Relaxed structures from a DFT study of C on N's site next to P on Si's site in Si3N4 (P63/m)

They can include metastable forms, forms that only their symmetry keeps from distorting, and reference structures, such as a clean host or a free molecule. Many lattices were held, and may come from another functional. Learned potentials proposed many of the starting structures, and made any amorphous part.

A supercell with the defect (1 C, 47 N, 1 P and 35 Si atoms), relaxed in r2SCAN:
84
Lattice="3.8027 -6.5865 -5.8122 3.8027 6.5865 -5.8122 7.6055 0 5.8122" pbc="T T T"
N 6.22 -2.011 -9.442
N 9.999 -0.204 -9.446
N 6.581 2.211 -9.422
Si 5.399 -1.516 -8.002
Si 10.014 -1.157 -7.995
Si 7.402 2.684 -7.981
Si 7.814 -2.673 -6.539
N 6.227 -1.976 -6.542
N 9.978 -0.211 -6.546
Si 5.197 1.145 -6.536
Si 9.827 1.506 -6.542
N 6.598 2.173 -6.532
N 5.151 -4.627 -5.093
Si 3.567 -3.917 -5.074
N 3.797 -2.204 -5.097
N 8.628 -2.172 -5.089
N 11.404 -2.226 -5.087
Si 5.392 -1.527 -5.09
Si 13.003 -1.537 -5.101
Si 10.049 -1.157 -5.087
N 5.219 0.197 -5.081
C 12.816 0.225 -5.145
N 9.005 1.986 -5.092
Si 7.407 2.674 -5.085
N 4.822 4.405 -5.085
N 7.61 4.392 -5.081
Si 6.222 5.428 -5.085
Si 6.002 -5.066 -3.639
N 7.595 -4.386 -3.64
N 10.384 -4.416 -3.641
Si 7.816 -2.667 -3.641
N 6.227 -1.975 -3.634
N 2.398 -0.21 -3.63
N 9.993 -0.202 -3.634
Si 5.191 1.149 -3.632
Si 12.783 1.171 -3.635
Si 9.824 1.525 -3.629
N 3.805 2.183 -3.628
N 6.595 2.172 -3.635
N 11.396 2.226 -3.609
Si 4.007 3.902 -3.634
N 5.191 -4.607 -2.176
Si 11.189 -3.9 -2.201
N 3.812 -2.189 -2.166
N 8.627 -2.171 -2.187
N 11.406 -2.193 -2.18
Si 5.402 -1.522 -2.177
Si 2.428 -1.154 -2.175
Si 10.029 -1.146 -2.185
N 5.219 0.201 -2.176
N 12.826 0.208 -2.175
N 8.978 1.969 -2.178
Si 7.397 2.677 -2.18
N 4.819 4.402 -2.183
N 7.604 4.403 -2.18
Si 9.2 5.067 -2.157
N 9.027 -6.336 -2.139
N 7.656 -4.407 -0.765
N 10.325 -4.389 -0.751
P 8.994 -5.437 -0.712
Si 7.835 -2.663 -0.731
N 6.24 -1.984 -0.72
N 2.398 -0.205 -0.723
N 9.999 -0.206 -0.728
Si 5.176 1.156 -0.728
Si 2.201 1.518 -0.727
Si 9.823 1.521 -0.727
N 3.793 2.195 -0.727
N 6.582 2.169 -0.734
N 11.421 2.182 -0.719
Si 11.627 3.897 -0.728
N 10.03 4.552 -0.743
N 8.624 -2.174 0.729
Si 5.396 -1.516 0.731
Si 10.028 -1.152 0.726
N 5.205 0.209 0.731
N 8.977 1.953 0.727
Si 7.394 2.659 0.717
Si 7.812 -2.656 2.191
N 6.234 -1.925 2.192
Si 5.176 1.173 2.173
Si 9.814 1.515 2.181
N 8.631 -2.168 3.639
N 8.959 1.956 3.635

A supercell with the defect (1 C, 47 N, 1 P and 35 Si atoms), relaxed in HSE06:
84
Lattice="3.8027 -6.5865 -5.8122 3.8027 6.5865 -5.8122 7.6055 0 5.8122" pbc="T T T"
N 6.222 -2.01 -9.444
N 10 -0.203 -9.447
N 6.581 2.207 -9.423
Si 5.399 -1.517 -8.003
Si 10.015 -1.156 -7.995
Si 7.401 2.683 -7.982
Si 7.816 -2.672 -6.537
N 6.227 -1.976 -6.543
N 9.979 -0.21 -6.547
Si 5.195 1.144 -6.535
Si 9.828 1.507 -6.541
N 6.597 2.172 -6.532
N 5.151 -4.626 -5.092
Si 3.565 -3.918 -5.075
N 3.796 -2.205 -5.099
N 8.63 -2.172 -5.088
N 11.404 -2.228 -5.088
Si 5.391 -1.529 -5.091
Si 13.003 -1.539 -5.102
Si 10.053 -1.155 -5.088
N 5.217 0.196 -5.08
C 12.809 0.224 -5.146
N 9.005 1.986 -5.091
Si 7.406 2.674 -5.086
N 4.823 4.405 -5.083
N 7.61 4.391 -5.082
Si 6.223 5.429 -5.086
Si 6.002 -5.065 -3.638
N 7.595 -4.385 -3.64
N 10.383 -4.417 -3.641
Si 7.818 -2.667 -3.641
N 6.228 -1.976 -3.635
N 2.398 -0.209 -3.631
N 9.994 -0.201 -3.635
Si 5.189 1.148 -3.631
Si 12.78 1.17 -3.634
Si 9.824 1.526 -3.627
N 3.805 2.184 -3.627
N 6.594 2.172 -3.636
N 11.395 2.228 -3.606
Si 4.009 3.901 -3.633
N 5.191 -4.607 -2.175
Si 11.188 -3.9 -2.202
N 3.812 -2.189 -2.166
N 8.628 -2.171 -2.186
N 11.406 -2.193 -2.181
Si 5.402 -1.524 -2.177
Si 2.43 -1.153 -2.176
Si 10.031 -1.146 -2.185
N 5.217 0.2 -2.175
N 12.824 0.207 -2.174
N 8.978 1.97 -2.177
Si 7.396 2.678 -2.181
N 4.82 4.403 -2.182
N 7.604 4.403 -2.181
Si 9.199 5.066 -2.157
N 9.025 -6.336 -2.139
N 7.658 -4.408 -0.766
N 10.326 -4.394 -0.753
P 8.992 -5.436 -0.714
Si 7.836 -2.664 -0.731
N 6.241 -1.985 -0.721
N 2.399 -0.203 -0.724
N 9.999 -0.206 -0.728
Si 5.174 1.155 -0.728
Si 2.201 1.52 -0.727
Si 9.822 1.522 -0.726
N 3.793 2.196 -0.725
N 6.581 2.168 -0.735
N 11.42 2.182 -0.717
Si 11.628 3.896 -0.727
N 10.032 4.554 -0.744
N 8.624 -2.174 0.73
Si 5.396 -1.517 0.73
Si 10.029 -1.152 0.725
N 5.204 0.208 0.732
N 8.977 1.954 0.728
Si 7.392 2.659 0.716
Si 7.812 -2.656 2.193
N 6.233 -1.925 2.191
Si 5.174 1.172 2.173
Si 9.814 1.517 2.182
N 8.633 -2.168 3.64
N 8.96 1.958 3.635

A supercell with the defect (1 C, 47 N, 1 P and 35 Si atoms), relaxed in PBEsol:
84
Lattice="3.8027 -6.5865 -5.8122 3.8027 6.5865 -5.8122 7.6055 0 5.8122" pbc="T T T"
N 6.23 -2.024 -9.443
N 10.005 -0.189 -9.446
N 6.564 2.206 -9.422
Si 5.405 -1.532 -8.002
Si 10.023 -1.143 -7.995
Si 7.385 2.685 -7.982
Si 7.832 -2.674 -6.538
N 6.236 -1.987 -6.542
N 9.979 -0.196 -6.547
Si 5.187 1.131 -6.535
Si 9.821 1.524 -6.542
N 6.583 2.169 -6.532
N 5.14 -4.617 -5.093
Si 3.549 -3.916 -5.075
N 3.796 -2.205 -5.098
N 8.645 -2.168 -5.089
N 11.405 -2.227 -5.086
Si 13.009 -1.554 -5.1
Si 5.397 -1.544 -5.09
Si 10.063 -1.141 -5.088
N 5.215 0.182 -5.081
C 12.8 0.209 -5.145
N 8.996 2 -5.091
Si 7.39 2.676 -5.085
N 4.836 4.409 -5.084
N 7.61 4.392 -5.081
Si 6.233 5.442 -5.085
Si 5.996 -5.05 -3.639
N 7.595 -4.386 -3.641
N 10.37 -4.421 -3.64
Si 7.834 -2.669 -3.642
N 6.237 -1.987 -3.634
N 2.403 -0.196 -3.631
N 9.996 -0.188 -3.634
Si 5.182 1.135 -3.632
Si 12.77 1.156 -3.635
Si 9.817 1.54 -3.628
N 3.806 2.183 -3.628
N 6.581 2.17 -3.635
N 11.395 2.227 -3.607
Si 4.025 3.899 -3.634
N 5.181 -4.594 -2.177
Si 11.173 -3.898 -2.201
N 3.812 -2.189 -2.165
N 8.642 -2.169 -2.187
N 11.407 -2.192 -2.179
Si 5.409 -1.539 -2.176
Si 2.44 -1.14 -2.175
Si 10.039 -1.133 -2.184
N 5.215 0.187 -2.176
N 12.821 0.194 -2.175
N 8.968 1.98 -2.178
Si 7.381 2.682 -2.18
N 4.834 4.404 -2.183
N 7.605 4.405 -2.18
Si 9.206 5.054 -2.156
N 7.655 -4.408 -0.768
N 10.311 -4.393 -0.752
P 8.983 -5.448 -0.713
Si 7.851 -2.667 -0.731
N 6.25 -1.998 -0.72
N 2.405 -0.19 -0.722
N 10.003 -0.192 -0.727
Si 5.165 1.143 -0.729
Si 2.196 1.534 -0.727
Si 9.817 1.537 -0.727
N 3.794 2.196 -0.726
N 6.567 2.166 -0.735
N 11.422 2.182 -0.718
Si 11.644 3.894 -0.728
N 10.04 4.54 -0.742
N 8.638 -2.172 0.729
Si 5.403 -1.532 0.731
Si 10.038 -1.14 0.726
N 5.201 0.194 0.73
N 8.968 1.963 0.727
Si 7.377 2.659 0.717
Si 7.828 -2.657 2.192
N 6.244 -1.932 2.193
Si 5.165 1.157 2.173
Si 9.809 1.531 2.181
N 8.646 -2.164 3.64
N 8.95 1.966 3.635
N 5.219 0.238 3.674

A supercell with the defect (1 C, 47 N, 1 P and 35 Si atoms), relaxed in RPBE:
84
Lattice="3.8027 -6.5865 -5.8122 3.8027 6.5865 -5.8122 7.6055 0 5.8122" pbc="T T T"
N 6.23 -2.018 -9.443
N 10.001 -0.191 -9.446
N 6.568 2.203 -9.422
Si 5.405 -1.528 -8.002
Si 10.021 -1.144 -7.995
Si 7.387 2.684 -7.982
Si 7.829 -2.672 -6.538
N 6.236 -1.982 -6.542
N 9.974 -0.198 -6.546
Si 5.19 1.133 -6.535
Si 9.82 1.52 -6.542
N 6.588 2.166 -6.532
N 5.14 -4.623 -5.093
Si 3.552 -3.918 -5.074
N 3.797 -2.205 -5.098
N 8.64 -2.165 -5.089
N 11.405 -2.227 -5.086
Si 13.009 -1.55 -5.1
Si 5.398 -1.54 -5.09
Si 10.061 -1.143 -5.088
N 5.219 0.185 -5.081
C 12.806 0.21 -5.142
N 8.996 1.995 -5.091
Si 7.393 2.675 -5.085
N 4.832 4.412 -5.084
N 7.61 4.392 -5.081
Si 6.23 5.44 -5.085
Si 5.996 -5.053 -3.639
N 7.595 -4.386 -3.641
N 10.374 -4.423 -3.64
Si 7.831 -2.667 -3.642
N 6.237 -1.982 -3.634
N 2.4 -0.198 -3.631
N 9.992 -0.189 -3.634
Si 5.184 1.136 -3.632
Si 12.773 1.157 -3.635
Si 9.817 1.537 -3.629
N 3.806 2.183 -3.628
N 6.585 2.167 -3.635
N 11.396 2.227 -3.608
Si 4.022 3.901 -3.634
N 5.18 -4.6 -2.177
Si 11.176 -3.899 -2.201
N 3.812 -2.189 -2.166
N 8.637 -2.165 -2.187
N 11.407 -2.192 -2.18
Si 5.409 -1.535 -2.177
Si 2.437 -1.141 -2.175
Si 10.037 -1.134 -2.184
N 5.219 0.189 -2.176
N 12.826 0.196 -2.175
N 8.968 1.976 -2.178
Si 7.383 2.68 -2.18
N 4.83 4.407 -2.183
N 7.604 4.404 -2.18
Si 9.205 5.056 -2.157
N 7.653 -4.406 -0.767
N 10.317 -4.393 -0.751
P 8.986 -5.448 -0.711
Si 7.848 -2.664 -0.731
N 6.25 -1.993 -0.72
N 2.401 -0.192 -0.723
N 9.999 -0.194 -0.728
Si 5.168 1.144 -0.729
Si 2.195 1.531 -0.727
Si 9.817 1.534 -0.727
N 3.793 2.197 -0.726
N 6.572 2.163 -0.735
N 11.422 2.182 -0.718
Si 11.642 3.896 -0.728
N 10.039 4.545 -0.742
N 8.634 -2.169 0.729
Si 5.403 -1.529 0.731
Si 10.036 -1.141 0.725
N 5.204 0.197 0.73
N 8.967 1.957 0.727
Si 7.38 2.658 0.717
Si 7.825 -2.656 2.192
N 6.245 -1.928 2.192
Si 5.167 1.159 2.173
Si 9.809 1.528 2.181
N 8.642 -2.161 3.64
N 8.949 1.961 3.635
N 5.223 0.238 3.672
